Relaxed structures: amorphous In60Si30Zn10 oxide

A learned potential made each cell by melting and quenching, and DFT then relaxed it at 0 K.

A cell of the glass, with its volume free (In24O64Si12Zn4), relaxed in r2SCAN+rVV10:
104
Lattice="11.0038 0 0 0 11.0038 0 0 0 11.0038" pbc="T T T"
In 5.233 3.125 0.233
Si 2.585 5.647 0.172
O 7.381 9.323 0.16
O 9.199 6.671 0.345
Si 5.835 8.718 0.306
O 3.66 1.827 0.395
Zn 0.036 0 0.679
O 3.814 4.786 0.825
O 10.355 4.032 0.889
O 1.311 5.957 1.144
O 2.463 10.112 1.087
O 6.877 1.019 1.231
O 6.738 4.147 1.183
In 1.442 8.213 1.201
In 9.045 8.582 1.405
O 0.688 1.694 1.67
O 5.454 8.654 1.893
O 9.612 10.521 1.857
Si 10.725 2.921 2.082
In 2.73 1.519 2.194
In 10.699 5.708 2.544
O 10.773 7.787 2.541
Zn 4.424 4.772 2.625
O 4.733 0.513 2.723
Si 6.335 0.729 2.695
O 9.308 2.428 2.68
In 3.769 9.654 2.759
Zn 7.547 3.677 2.951
O 0.553 3.859 3.146
O 2.463 8.02 3.099
O 8.378 8.051 3.368
O 7.193 10.605 3.54
O 2.27 0.063 3.604
In 9.148 0.562 3.572
O 6.707 2.018 3.638
O 3.375 2.941 3.55
O 8.913 5.001 3.669
O 5.844 4.425 3.796
O 3.242 5.575 3.866
Si 2.357 6.864 4.226
In 6.693 8.684 4.226
O 0.894 6.179 4.468
In 10.109 8.341 4.511
O 10.784 10.562 4.54
O 4.655 9.27 4.65
Si 1.235 0.262 4.805
In 5.053 2.603 4.79
In 1.982 3.985 4.759
O 1.011 1.887 5.131
Si 8.893 5.153 5.294
O 8.82 1.334 5.542
Zn 5.589 5.309 5.492
O 5.706 7.187 5.484
O 9.476 6.598 5.714
O 2.993 7.384 5.657
O 5.214 0.77 5.785
Si 4.426 8.129 5.803
O 7.445 4.907 6.027
O 0.449 8.296 5.994
O 7.711 9.385 6.135
O 1.928 10.657 6.139
O 4.283 4.001 6.195
O 9.785 4.072 6.214
In 7.178 0.532 6.423
In 10.474 2.112 6.493
O 1.659 4.685 6.751
In 0.351 6.348 6.811
In 3.793 10.848 6.967
O 4.457 8.88 7.228
O 6.647 2.472 7.398
In 0.705 9.527 7.579
O 10.654 0.295 7.78
In 8.072 4.117 7.844
Si 7.903 9.071 7.763
In 3.356 4.652 7.98
O 9.43 8.716 8.196
O 6.908 7.876 8.256
O 7.442 10.555 8.367
O 4.376 1.107 8.486
O 0.168 2.561 8.508
O 4.579 6.451 8.471
O 1.238 7.628 8.495
Si 5.532 2.248 8.587
O 10.247 5.716 8.562
O 2.554 10.036 8.631
In 3.329 8.143 9.024
O 4.754 3.598 9.104
O 6.985 5.396 9.142
Si 6.098 6.742 9.082
Si 10.885 1.081 9.204
O 8.923 3.592 9.619
In 10.313 7.481 9.637
In 10.984 4.187 9.787
O 2.06 4.843 9.817
O 6.425 1.932 9.904
O 1.138 0.696 10.131
O 9.639 0.874 10.216
In 3.227 0.117 10.296
In 7.671 0.328 10.448
O 4.763 9.512 10.351
O 5.945 7.205 10.644
O 2.972 7.224 10.874
In 8.124 4.957 10.962
O 10.871 8.935 10.999

A cell of the glass, with its volume free (In24O64Si12Zn4), relaxed in r2SCAN+rVV10:
104
Lattice="11.0553 0 0 0 11.0553 0 0 0 11.0553" pbc="T T T"
Zn 6.628 7.508 0.187
O 6.083 9.504 0.249
In 8.05 10.335 0.334
O 7.391 1.349 0.43
In 9.445 2.282 0.4
O 4.114 5.154 0.351
O 9.983 0.316 0.61
O 3.449 10.079 0.704
Si 1.596 3.324 0.946
In 0.234 8.204 0.958
O 9.29 8.713 1.063
O 0.268 2.576 1.299
O 6.353 3.683 1.332
O 1.455 4.904 1.293
Si 4.846 9.477 1.316
In 8.162 4.888 1.462
In 3.126 6.656 1.544
O 2.856 2.528 1.589
O 10.064 5.894 1.649
In 2.114 0.38 1.743
O 7.172 6.591 1.708
O 4.646 7.934 1.71
O 0.837 9.867 2.031
In 4.514 3.715 2.17
O 8.84 3.111 2.316
Si 0.389 5.62 2.406
O 1.241 7.016 2.505
O 7.969 10.765 2.454
In 7.138 1.651 2.561
Zn 8.423 7.691 2.599
O 5.271 10.309 2.672
In 9.936 10.19 2.891
O 3.737 5.386 3.18
O 5.29 2.17 3.317
O 10.967 0.92 3.512
O 0.318 4.667 3.715
O 9.907 8.143 3.711
O 2.49 0.727 3.827
O 7.03 8.453 3.942
In 10.055 2.772 3.976
Si 5.93 9.659 4.03
O 8.171 1.801 4.471
Si 1.084 0.713 4.649
O 3.115 3.457 4.827
Si 3.515 4.987 4.762
O 4.724 8.845 4.794
O 7.622 5.686 4.921
In 4.245 1.719 5.015
O 9.13 10.395 4.954
O 6.475 10.904 4.98
Si 8.008 0.428 5.303
In 6.103 7.111 5.427
O 0.892 10.346 5.46
O 0.719 2.034 5.557
O 4.856 5.388 5.622
O 2.391 5.92 5.59
In 9.048 8.373 5.558
O 9.699 3.963 5.656
In 0.458 5.229 5.784
Si 8.677 5.21 6.014
O 3.607 0.245 6.306
O 9.819 6.392 6.301
In 3.618 9.287 6.518
O 8.309 0.788 6.848
O 5.314 2.325 6.756
O 7.423 8.059 6.806
Si 0.607 9.842 6.992
Zn 3.704 6.095 7.131
O 4.781 7.657 7.153
O 10.279 9.003 7.214
O 1.801 8.814 7.434
Zn 6.453 3.573 7.513
O 8.022 4.746 7.465
In 0.728 2.289 7.579
O 0.587 4.444 7.784
O 0.563 0.14 7.894
In 4.598 0.842 8.065
Si 7.734 0.604 8.335
O 2.649 2.04 8.294
O 6.389 10.737 8.286
In 6.156 8.595 8.499
O 4.046 9.825 8.706
O 7.31 2.12 8.767
In 9.558 4.337 8.87
O 3.325 5.547 8.89
In 9.707 8.115 9.03
O 10.427 2.383 9.239
O 5.662 4.421 9.279
O 8.777 10.857 9.296
O 10.468 6.192 9.53
In 1.391 5.58 9.576
O 7.82 8.201 9.747
In 10.861 0.22 9.831
Si 2.777 2.014 9.895
Si 4.658 5.537 9.906
O 5.293 7.03 9.891
In 2.508 9.214 9.869
O 0.323 9.191 10.002
O 4.381 1.831 10.118
O 1.999 3.433 10.388
In 6.333 2.822 10.485
O 1.872 0.798 10.556
O 8.503 3.99 10.624
O 1.997 7.32 10.827

A cell of the glass, with its volume free (In24O64Si12Zn4), relaxed in r2SCAN+rVV10:
104
Lattice="10.9828 0 0 0 10.9828 0 0 0 10.9828" pbc="T T T"
In 8.107 9.342 0.037
In 1.839 9.849 0.27
O 6.481 1.811 0.428
O 10.766 2.244 0.526
In 1.487 6.691 0.667
O 1.995 4.103 0.79
O 6.186 4.362 0.84
O 5.129 7.56 0.917
In 4.916 0.337 0.98
In 4.089 4.071 0.973
In 7.61 6.052 1.218
O 6.596 10.081 1.328
O 8.625 7.902 1.385
O 0.666 8.562 1.358
Zn 9.271 1.381 1.489
In 1.664 2.15 1.5
Si 6.857 2.998 1.504
O 3.62 9.667 1.474
O 10.728 5.65 1.58
O 3.808 2.004 1.781
O 8.429 3.303 1.804
Si 4.164 8.203 2.056
O 2.834 7.25 2.224
O 1.503 0.334 2.525
O 7.967 0.847 2.775
Si 6.937 10.621 2.873
O 6.167 2.887 2.986
O 4.04 4.713 3.095
O 10.442 1.745 3.179
Si 10.902 5.561 3.2
O 6.978 6.171 3.224
O 5.418 0.092 3.326
In 1.408 8.59 3.334
O 1.372 4.915 3.386
In 9.219 8.342 3.398
O 4.888 8.353 3.469
Si 0.31 0.439 3.649
O 10.587 9.938 3.644
O 10.929 7.099 3.761
O 7.483 9.419 3.776
In 4.401 1.826 3.866
In 8.768 2.772 4.003
O 9.775 4.755 4.016
Si 2.747 4.554 4.089
In 5.927 4.667 4.234
O 2.655 2.977 4.501
In 6.462 7.773 4.813
Zn 4.405 9.826 4.815
O 2.518 9.163 4.887
O 0.727 0.727 5.192
O 8.53 7.535 5.233
O 8.157 1.29 5.41
O 7.628 4.022 5.376
O 2.903 5.47 5.409
O 5.157 2.974 5.495
O 3.709 0.651 5.566
In 8.896 5.619 5.848
O 5.346 6.148 5.783
O 5.657 9.136 6.189
O 10.332 2.839 6.326
In 9.881 0.792 6.39
In 2.063 10.537 6.38
In 6.834 2.368 6.616
In 3.3 2.607 6.568
Si 3.989 5.759 6.593
O 0.04 10.084 7.074
O 10.404 5.226 7.288
O 1.661 3.791 7.434
Si 0.026 3.698 7.479
O 4.205 4.423 7.532
O 7.761 6.281 7.546
O 3.189 6.698 7.682
O 6.036 0.891 7.903
O 3.19 9.519 7.876
O 2.598 1.232 8.052
O 1.184 8.033 8.121
Zn 7.807 8.04 8.147
In 5.292 9.95 8.074
O 9.174 0.771 8.313
Si 0.021 9.166 8.404
O 7.382 3.099 8.524
Zn 10.825 6.548 8.577
Si 2.895 8.07 8.601
O 9.72 8.209 8.731
O 10.701 3.166 9.013
In 2.71 4.612 9.105
In 7.461 4.998 9.098
O 4.635 8.012 9.177
O 7.131 9.497 9.184
In 7.416 1.168 9.449
Si 3.198 1.329 9.565
In 10.646 1.11 9.72
O 0.367 10.099 9.688
O 4.34 0.21 9.943
O 3.643 2.862 9.906
O 0.939 5.63 9.888
O 6.598 6.577 10.194
O 2.45 8.066 10.225
O 4 5.699 10.45
Si 5.033 6.987 10.378
O 1.973 0.926 10.642
O 8.825 5.233 10.623
O 8.893 0.3 10.875
In 10.593 4.242 10.945

A cell of the glass, with its volume free (In24O64Si12Zn4), relaxed in r2SCAN+rVV10:
104
Lattice="11.0327 0 0 0 11.0327 0 0 0 11.0327" pbc="T T T"
Si 0.731 0.544 0.073
O 10.595 1.685 0.22
In 5.43 3.257 0.245
O 0.11 10.033 0.214
In 3.098 7.579 0.315
O 8.746 4.194 0.487
In 3.798 0.201 0.931
Si 7.376 8.711 0.908
O 2.076 4.08 1.073
O 1.732 0.739 1.313
O 3.65 9.273 1.36
In 10.961 3.145 1.71
O 1.494 7.593 1.75
O 8.651 8.056 1.716
O 10.822 5.193 1.918
O 6.326 9.452 1.853
O 6.287 5.851 2.09
Zn 0.181 9.047 2.05
O 5.868 3.097 2.203
O 3.73 6.442 2.295
In 7.722 4.41 2.399
O 9.117 2.528 2.587
In 1.713 5.612 2.663
O 3.491 1.207 2.8
Si 5.108 6.089 3.125
Si 1.885 0.767 3.197
O 0.746 1.987 3.181
In 2.775 8.545 3.227
O 1.377 10.206 3.198
Si 8.881 7.692 3.303
O 8.615 6.127 3.557
O 10.417 8.142 3.625
In 4.363 2.911 3.721
In 5.922 9.34 3.845
Si 8.65 2.322 4.119
O 7.906 8.696 4.147
O 2.352 4.026 4.176
O 5.366 7.322 4.19
O 7.609 1.081 4.31
O 4.909 4.925 4.31
O 3.98 9.758 4.315
O 7.855 3.705 4.429
O 1.948 6.895 4.483
O 2.095 1.002 4.912
O 5.094 1.668 5.174
In 0.806 2.72 5.19
Zn 8.991 5.2 5.229
O 9.811 2.1 5.252
Si 6.497 1.012 5.514
In 0.28 7.619 5.565
O 10.828 4.771 5.652
O 6.365 10.413 5.721
In 2.388 5.258 5.877
In 5.71 6.203 6.003
In 3.18 10.597 6.032
In 8.108 9.179 6.162
O 9.412 7.46 6.29
O 1.153 9.47 6.277
O 9.694 10.472 6.419
O 7.548 5.341 6.559
O 7.147 1.596 6.915
O 6.535 7.891 6.914
O 1.595 3.504 7.067
In 9.268 1.375 7.177
O 3.947 5.885 7.163
O 3.736 8.943 7.208
Si 0.114 10.322 7.184
O 0.45 0.89 7.348
O 1.206 6.482 7.251
O 3.708 0.796 7.638
In 10.928 4.735 7.829
O 5.269 3.379 7.852
In 8.246 6.99 8.02
Zn 5.419 9.054 8.026
In 7.251 3.945 8.056
O 9.312 3.166 8.23
In 2.762 7.486 8.249
In 2.136 1.901 8.338
O 8.29 9.068 8.406
In 5.455 1.413 8.604
O 10.934 9.559 8.599
Zn 4.181 4.661 8.714
O 9.472 5.689 8.941
O 6.67 5.912 8.953
O 6.263 10.528 8.979
O 8.742 0.579 9.166
Si 7.848 10.264 9.388
O 2.909 3.454 9.616
O 4.612 7.584 9.66
O 1.619 0.605 9.808
O 6.917 2.725 9.849
O 1.928 8.601 9.855
O 0.418 4.269 10.007
Si 0.333 8.894 10.009
O 2.421 5.97 10.12
Si 5.799 6.538 10.159
In 8.935 2.469 10.256
Si 1.972 4.447 10.52
O 10.487 7.689 10.531
O 4.643 1.446 10.641
O 4.983 5.202 10.659
O 7.989 9.83 10.934
In 10.079 5.754 10.976
O 6.796 7.481 11.021

A cell of the glass, with its volume free (In24O64Si12Zn4), relaxed in r2SCAN+rVV10:
104
Lattice="10.8474 0 0 0 10.8474 0 0 0 10.8474" pbc="T T T"
O 7.948 0.48 0.002
O 4.548 5.648 0.169
O 1.308 6.611 0.235
O 7.771 8.429 0.269
Si 0.9 5.076 0.394
In 3.943 3.396 0.612
O 7.436 5.888 0.738
O 3.118 8.599 0.718
In 0.848 1.049 0.836
O 10.639 10.088 0.797
Si 7.975 7.268 1.36
O 8.337 3.405 1.479
O 5.659 9.879 1.513
In 3.884 0.26 1.589
O 5.205 1.898 1.656
O 9.552 7.227 1.726
In 8.058 1.296 1.864
O 2.351 1.895 2.007
O 0.746 4.621 1.965
Zn 5.051 5.762 2.037
Si 2.853 8.272 2.265
O 10.204 1.573 2.397
O 3.82 4.23 2.516
O 6.979 7.759 2.632
In 10.22 9.091 2.561
Si 6.611 9.377 2.725
O 4.064 7.276 2.82
O 8.028 10.183 2.822
Si 7.904 4.059 2.929
O 2.999 9.761 2.943
O 6.442 4.807 3.015
O 1.387 7.845 2.956
In 10.705 6.049 3.206
In 2.021 3.511 3.392
In 5.277 2.891 3.513
O 7.471 2.579 3.604
O 9.101 4.784 3.703
Si 10.618 1.19 3.922
O 0.288 10.467 3.865
O 5.688 9.433 4.142
O 9.823 7.694 4.198
O 0.896 2.157 4.654
In 4.997 7.271 4.689
O 5.785 1.099 4.795
O 0.986 4.996 4.779
In 1.902 9.366 4.844
O 9.374 1.291 4.948
O 3.532 2.892 4.863
O 3.427 0.038 5.185
O 3.873 5.57 5.185
Si 5.002 10.61 5.193
O 5.782 3.884 5.634
O 3.363 8.081 5.721
In 7.319 2.148 5.827
Si 4.165 4.087 5.813
Si 9.986 7.682 5.799
In 10.474 3.915 6.019
O 0.738 7.775 6.143
Zn 2.251 1.24 6.198
O 6.424 7.279 6.242
O 9.22 9.026 6.295
O 8.48 3.761 6.374
In 2.113 6.087 6.42
O 9.38 6.369 6.527
O 1.081 10.422 6.517
In 9.941 0.153 6.603
O 5.366 9.943 6.644
In 7.337 5.414 6.8
In 7.281 9.172 6.937
O 7.86 0.477 6.961
O 3.161 4.136 7.082
O 0.076 2.265 7.402
In 4.168 8.449 7.637
O 0.671 4.928 7.684
O 6.123 2.381 7.819
O 2.795 1.389 8.081
O 5.611 5.017 8.098
Zn 1.122 9.057 8.053
O 2.629 7.082 8.216
In 2.028 3.323 8.66
In 10.199 6.274 8.686
O 2.871 9.716 8.661
O 10.117 0.213 8.75
Si 5.54 3.522 8.805
Si 10.25 1.839 8.859
O 8.123 5.749 8.855
O 10.461 8.276 8.95
O 7.424 9.604 8.911
In 7.102 0.943 8.981
O 8.803 2.506 9.099
Si 3.418 0.327 9.182
O 4.097 3.124 9.431
O 5.15 7.896 9.41
O 5.029 0.175 9.479
In 6.239 6.164 9.832
O 0.471 2.222 10.002
In 9.242 9.613 10.106
O 6.419 3.666 10.171
In 3.136 7.035 10.238
In 8.431 4.129 10.406
O 10.348 4.944 10.391
Zn 6.039 9.42 10.406
O 2.086 4.165 10.595
O 2.767 0.615 10.664

A cell of the glass, with its volume free (In24O64Si12Zn4), relaxed in r2SCAN+rVV10:
104
Lattice="10.8764 0 0 0 10.8764 0 0 0 10.8764" pbc="T T T"
O 10.832 8.826 0.278
O 6.14 2.09 0.43
Si 10.575 4.587 0.351
O 6.226 4.663 0.38
O 4.035 7.175 0.555
Zn 4.296 0.113 0.838
O 3.371 1.737 0.847
O 0.75 3.321 0.784
O 3.198 4.69 0.763
O 2.307 9.489 0.847
O 7.423 10.811 0.754
O 9.165 4.035 0.954
O 0.36 5.741 1.303
Si 0.736 9.693 1.404
O 8.795 7.44 1.45
O 0.564 0.419 1.559
Si 6.941 1.23 1.563
In 9.99 2.037 1.605
In 4.709 3.361 1.595
In 7.662 5.157 2.032
In 7.209 8.835 1.958
O 5.096 9.642 1.966
In 3.514 8.347 2.123
O 6.278 6.869 2.288
O 8.116 1.999 2.401
In 1.686 4.333 2.451
O 5.751 1.178 2.684
In 10.358 7.015 2.79
O 0.593 8.928 2.853
O 6.156 4.053 3.084
O 8.315 10.189 3.088
O 3.296 3.319 3.238
O 0.167 2.859 3.352
O 9.153 5.417 3.497
O 1.412 5.977 3.705
Zn 5.253 10.47 3.857
O 3.538 7.643 3.981
In 6.754 2.448 4.243
O 2.991 10.534 4.244
In 5.469 6.893 4.262
Zn 0.957 10.211 4.306
O 10.205 0.555 4.364
O 6.225 8.92 4.459
Si 8.68 10.7 4.547
In 3.226 1.822 4.598
Si 10.749 2.098 4.75
O 5.19 1.216 5.132
O 10.656 7.242 5.147
O 7.812 0.977 5.292
Si 1.131 6.278 5.269
In 9.351 4.954 5.444
O 1.277 1.693 5.468
O 7.201 6.346 5.482
O 8.824 9.481 5.59
O 9.709 2.871 5.694
In 3.13 8.903 5.703
O 7.228 3.717 5.917
O 4.905 5.186 5.928
O 0.634 4.952 6.064
O 1.089 9.681 6.232
Si 6.471 5.106 6.296
O 2.18 6.997 6.309
O 4.826 7.847 6.417
In 6.95 8.53 6.412
O 3.492 2.526 6.578
In 10.147 8.492 6.821
In 5.258 1.315 7.182
Zn 8.572 2.09 7.218
In 1.436 0.641 7.318
O 9.387 5.623 7.402
O 3.535 10.736 7.36
In 3.923 6.319 7.488
O 10.158 0.936 7.75
O 5.853 9.807 7.823
O 6.747 5.387 7.889
O 8.333 8.168 7.876
Si 3.184 3.172 8.028
O 2.629 4.684 7.986
In 0.69 5.618 8.168
O 6.964 1.384 8.365
Si 8.316 5.207 8.537
Si 4.324 9.788 8.482
O 0.072 7.678 8.575
O 3.394 8.478 8.645
O 2.029 2.211 8.7
O 4.647 2.926 8.723
O 8.312 3.585 8.725
Si 10.211 0.363 9.283
O 0.936 10.638 9.309
O 4.527 5.825 9.445
O 9.072 10.133 9.503
In 6.498 3.237 9.646
In 6.964 10.439 9.598
O 10.544 4.759 9.658
In 1.597 8.524 9.763
O 8.179 6.098 9.881
O 1.974 6.44 9.911
O 4.683 10.568 9.852
In 9.085 8.008 10.052
O 10.233 1.54 10.381
Si 3.34 5.944 10.609
O 6.961 8.498 10.566
In 1.622 1.631 10.703
In 6.096 6.657 10.679
